Relaxed crystal structures

Ho2SBr2 (R-3m), relaxed in rev-vdW-DF2:
{"group": "R-3m", "cell": {"a": 3.903, "c": 28.888}, "sites": [["Ho", "6c", 0, 0, 0.3829], ["S", "3a", 0, 0, 0], ["Br", "6c", 0, 0, 0.2207]]}

Pm2SCl2 (R-3m), relaxed in rev-vdW-DF2:
{"group": "R-3m", "cell": {"a": 3.997, "c": 27.768}, "sites": [["Pm", "6c", 0, 0, 0.3884], ["S", "3a", 0, 0, 0], ["Cl", "6c", 0, 0, 0.2175]]}

Th2IrBr2 (R-3m), relaxed in rev-vdW-DF2:
{"group": "R-3m", "cell": {"a": 4.126, "c": 30.919}, "sites": [["Th", "6c", 0, 0, 0.3841], ["Ir", "3a", 0, 0, 0], ["Br", "6c", 0, 0, 0.2157]]}

Th2OsBr2 (R-3m), relaxed in rev-vdW-DF2:
{"group": "R-3m", "cell": {"a": 4.102, "c": 30.975}, "sites": [["Th", "6c", 0, 0, 0.3838], ["Os", "3a", 0, 0, 0], ["Br", "6c", 0, 0, 0.2157]]}

La2SI2 (R-3m), relaxed in rev-vdW-DF2:
{"group": "R-3m", "cell": {"a": 4.264, "c": 32.092}, "sites": [["La", "6c", 0, 0, 0.3809], ["S", "3a", 0, 0, 0], ["I", "6c", 0, 0, 0.2191]]}

Th2GeBr2 (R-3m), relaxed in rev-vdW-DF2:
{"group": "R-3m", "cell": {"a": 4.224, "c": 29.992}, "sites": [["Th", "6c", 0, 0, 0.3864], ["Ge", "3a", 0, 0, 0], ["Br", "6c", 0, 0, 0.2162]]}

Ho2PtBr2 (R-3m), relaxed in rev-vdW-DF2:
{"group": "R-3m", "cell": {"a": 3.931, "c": 30.595}, "sites": [["Ho", "6c", 0, 0, 0.3866], ["Pt", "3a", 0, 0, 0], ["Br", "6c", 0, 0, 0.2178]]}
